Relaxed crystal structures

Ti3B4C (R-3m), relaxed in r2SCAN:
{"group": "R-3m", "cell": {"a": 3.036, "c": 26.866}, "sites": [["Ti", "3b", 0, 0, 0.5], ["Ti", "6c", 0, 0, 0.3778], ["B", "6c", 0, 0, 0.1077], ["B", "6c", 0, 0, 0.2272], ["C", "3a", 0, 0, 0]]}

ZrTi2B4C (R-3m), relaxed in r2SCAN:
{"group": "R-3m", "cell": {"a": 3.089, "c": 27.871}, "sites": [["Zr", "3b", 0, 0, 0.5], ["Ti", "6c", 0, 0, 0.3758], ["B", "6c", 0, 0, 0.1025], ["B", "6c", 0, 0, 0.2322], ["C", "3a", 0, 0, 0]]}

Ti4B4CN (R-3m), relaxed in r2SCAN:
{"group": "R-3m", "cell": {"a": 3.013, "c": 34.593}, "sites": [["Ti", "6c", 0, 0, 0.203], ["Ti", "6c", 0, 0, 0.2984], ["B", "6c", 0, 0, 0.085], ["B", "6c", 0, 0, 0.4154], ["C", "3a", 0, 0, 0], ["N", "3b", 0, 0, 0.5]]}

Ti2VB4C (R-3m), relaxed in r2SCAN:
{"group": "R-3m", "cell": {"a": 3.015, "c": 26.337}, "sites": [["V", "3b", 0, 0, 0.5], ["Ti", "6c", 0, 0, 0.3793], ["B", "6c", 0, 0, 0.1098], ["B", "6c", 0, 0, 0.2249], ["C", "3a", 0, 0, 0]]}

ScTi2B4C (R-3m), relaxed in r2SCAN:
{"group": "R-3m", "cell": {"a": 3.077, "c": 27.768}, "sites": [["Sc", "3b", 0, 0, 0.5], ["Ti", "6c", 0, 0, 0.3758], ["B", "6c", 0, 0, 0.1033], ["B", "6c", 0, 0, 0.2313], ["C", "3a", 0, 0, 0]]}

ScTi4B6C2 (R-3m), relaxed in r2SCAN:
{"group": "R-3m", "cell": {"a": 3.063, "c": 44.955}, "sites": [["Sc", "3a", 0, 0, 0], ["Ti", "6c", 0, 0, 0.0768], ["Ti", "6c", 0, 0, 0.463], ["B", "6c", 0, 0, 0.2941], ["B", "6c", 0, 0, 0.3733], ["B", "6c", 0, 0, 0.1659], ["C", "6c", 0, 0, 0.2303]]}

HfTi3B4C2 (R3m), relaxed in r2SCAN:
{"group": "R3m", "cell": {"a": 3.084, "c": 35.069}, "sites": [["Hf", "3a", 0, 0, 0.7062], ["Ti", "3a", 0, 0, 0.8049], ["Ti", "3a", 0, 0, 0.206], ["Ti", "3a", 0, 0, 0.3009], ["B", "3a", 0, 0, 0.092], ["B", "3a", 0, 0, 0.4234], ["B", "3a", 0, 0, 0.5876], ["B", "3a", 0, 0, 0.919], ["C", "3a", 0, 0, 0.0009], ["C", "3a", 0, 0, 0.5054]]}

Ti3B2C2 (R-3m), relaxed in PBEsol:
{"group": "R-3m", "cell": {"a": 3.036, "c": 24.367}, "sites": [["Ti", "3a", 0, 0, 0], ["Ti", "6c", 0, 0, 0.4321], ["B", "6c", 0, 0, 0.1653], ["C", "6c", 0, 0, 0.2823]]}

Ti2B2C (P63/mmc), relaxed in PBEsol:
{"group": "P6_3/mmc", "cell": {"a": 3.03, "c": 11.323}, "sites": [["Ti", "4f", "1/3", "2/3", 0.1044], ["B", "2b", 0, 0, 0.25], ["B", "2d", "1/3", "2/3", 0.75], ["C", "2a", 0, 0, 0]]}

ScTi3B6C (R3m), relaxed in r2SCAN:
{"group": "R3m", "cell": {"a": 3.059, "c": 37.499}, "sites": [["Sc", "3a", 0, 0, 0.4572], ["Ti", "3a", 0, 0, 0.3651], ["Ti", "3a", 0, 0, 0.548], ["Ti", "3a", 0, 0, 0.635], ["B", "3a", 0, 0, 0.0769], ["B", "3a", 0, 0, 0.1718], ["B", "3a", 0, 0, 0.2577], ["B", "3a", 0, 0, 0.7427], ["B", "3a", 0, 0, 0.8383], ["B", "3a", 0, 0, 0.9234], ["C", "3a", 0, 0, 0.0003]]}

LuTi2B4C (R-3m), relaxed in r2SCAN:
{"group": "R-3m", "cell": {"a": 3.106, "c": 28.274}, "sites": [["Lu", "3b", 0, 0, 0.5], ["Ti", "6c", 0, 0, 0.3748], ["B", "6c", 0, 0, 0.1008], ["B", "6c", 0, 0, 0.2338], ["C", "3a", 0, 0, 0]]}

ScTi2B4C (R-3m), relaxed in r2SCAN:
{"group": "R-3m", "cell": {"a": 3.075, "c": 55.582}, "sites": [["Sc", "6c", 0, 0, 0.4389], ["Ti", "3a", 0, 0, 0], ["Ti", "3b", 0, 0, 0.5], ["Ti", "6c", 0, 0, 0.3767], ["B", "6c", 0, 0, 0.0733], ["B", "6c", 0, 0, 0.2593], ["B", "6c", 0, 0, 0.1379], ["B", "6c", 0, 0, 0.1955], ["C", "6c", 0, 0, 0.3108]]}

ScTi2B4C (P63/mmc), relaxed in r2SCAN:
{"group": "P6_3/mmc", "cell": {"a": 3.076, "c": 18.519}, "sites": [["Sc", "2c", "1/3", "2/3", 0.25], ["Ti", "4f", "1/3", "2/3", 0.0637], ["B", "4e", 0, 0, 0.1549], ["B", "4f", "1/3", "2/3", 0.653], ["C", "2a", 0, 0, 0]]}
